Relaxed crystal structures

Zr5MnSi3 (P-62m), relaxed in r2SCAN:
{"group": "P-62m", "cell": {"a": 8.23, "c": 5.655}, "sites": [["Zr", "3f", 0.2909, 0, 0], ["Zr", "3g", 0.6954, 0, 0.5], ["Zr", "4h", "1/3", "2/3", 0.2498], ["Mn", "2e", 0, 0, 0.2772], ["Si", "3f", 0.6299, 0, 0], ["Si", "3g", 0.3587, 0, 0.5]]}

MnCo3Si6 (P-3m1), relaxed in r2SCAN:
{"group": "P-3m1", "cell": {"a": 3.804, "c": 9.29}, "sites": [["Mn", "1a", 0, 0, 0], ["Co", "1b", 0, 0, 0.5], ["Co", "2d", "1/3", "2/3", 0.1676], ["Si", "2c", 0, 0, 0.2589], ["Si", "2d", "1/3", "2/3", 0.9095], ["Si", "2d", "1/3", "2/3", 0.418]]}

MnCo3Si6 (Immm), relaxed in r2SCAN:
{"group": "Immm", "cell": {"a": 3.816, "b": 11.446, "c": 5.314}, "sites": [["Mn", "2a", 0, 0, 0], ["Co", "2c", 0.5, 0.5, 0], ["Co", "4h", 0, 0.3371, 0.5], ["Si", "4j", 0.5, 0, 0.2613], ["Si", "8l", 0, 0.1725, 0.2585]]}

MnFeCo2Si6 (Immm), relaxed in r2SCAN:
{"group": "Immm", "cell": {"a": 3.79, "b": 11.54, "c": 5.36}, "sites": [["Mn", "2a", 0, 0, 0], ["Fe", "2c", 0.5, 0.5, 0], ["Co", "4h", 0, 0.3381, 0.5], ["Si", "4j", 0.5, 0, 0.2633], ["Si", "8l", 0, 0.1737, 0.2627]]}

Y2MnSi4 (Amm2), relaxed in r2SCAN:
{"group": "Amm2", "cell": {"a": 4.001, "b": 4.147, "c": 15.702}, "sites": [["Y", "2a", 0, 0, 0.104], ["Y", "2b", 0.5, 0, 0.8953], ["Mn", "2a", 0, 0, 0.3061], ["Si", "2a", 0, 0, 0.4573], ["Si", "2b", 0.5, 0, 0.5484], ["Si", "2a", 0, 0, 0.7443], ["Si", "2b", 0.5, 0, 0.2422]]}

Lu2MnSi4 (Amm2), relaxed in r2SCAN:
{"group": "Amm2", "cell": {"a": 3.939, "b": 4.071, "c": 15.044}, "sites": [["Lu", "2a", 0, 0, 0.103], ["Lu", "2b", 0.5, 0, 0.8964], ["Mn", "2a", 0, 0, 0.3061], ["Si", "2a", 0, 0, 0.4593], ["Si", "2b", 0.5, 0, 0.5602], ["Si", "2a", 0, 0, 0.7423], ["Si", "2b", 0.5, 0, 0.2398]]}

LuMnSi2 (C2/m), relaxed in r2SCAN:
{"group": "C2/m", "cell": {"a": 15.817, "b": 3.865, "c": 4.379, "beta": 96.09}, "sites": [["Lu", "4i", 0.0995, 0, 0.2882], ["Mn", "4i", 0.3088, 0, 0.1676], ["Si", "4i", 0.2634, 0, 0.6598], ["Si", "4i", 0.4585, 0, 0.2304]]}

LuMnSi2 (C2/m), no spin, relaxed in r2SCAN:
{"group": "C2/m", "cell": {"a": 15.558, "b": 3.826, "c": 4.292, "beta": 94.71}, "sites": [["Lu", "4i", 0.101, 0, 0.2724], ["Mn", "4i", 0.307, 0, 0.168], ["Si", "4i", 0.2588, 0, 0.6678], ["Si", "4i", 0.4542, 0, 0.2352]]}

MnCoSi4 (P4/mmm), relaxed in r2SCAN:
{"group": "P4/mmm", "cell": {"a": 3.81, "c": 5.13}, "sites": [["Co", "1a", 0, 0, 0], ["Mn", "1c", 0.5, 0.5, 0], ["Si", "4i", 0, 0.5, 0.2725]]}

Mn2Co3Si8 (P4/mmm), relaxed in r2SCAN:
{"group": "P4/mmm", "cell": {"a": 3.833, "c": 10.423}, "sites": [["Co", "1a", 0, 0, 0], ["Co", "2h", 0.5, 0.5, 0.2564], ["Mn", "2g", 0, 0, 0.2562], ["Si", "4i", 0, 0.5, 0.1205], ["Si", "4i", 0, 0.5, 0.3875]]}

Mn2Co5Si12 (P4/mmm), relaxed in r2SCAN:
{"group": "P4/mmm", "cell": {"a": 3.745, "c": 16.796}, "sites": [["Mn", "1a", 0, 0, 0], ["Mn", "1c", 0.5, 0.5, 0], ["Si", "4i", 0, 0.5, 0.1042], ["Co", "2h", 0.5, 0.5, 0.1796], ["Si", "4i", 0, 0.5, 0.2625], ["Co", "2g", 0, 0, 0.3398], ["Si", "4i", 0, 0.5, 0.4208], ["Co", "1d", 0.5, 0.5, 0.5]]}

Mn2Co5Si12 (I4/mmm), relaxed in r2SCAN:
{"group": "I4/mmm", "cell": {"a": 3.766, "c": 33.083}, "sites": [["Co", "2a", 0, 0, 0], ["Si", "8g", 0, 0.5, 0.0399], ["Co", "4e", 0, 0, 0.419], ["Si", "8g", 0, 0.5, 0.1199], ["Co", "4e", 0, 0, 0.1624], ["Si", "8g", 0, 0.5, 0.1989], ["Mn", "4e", 0, 0, 0.2489]]}
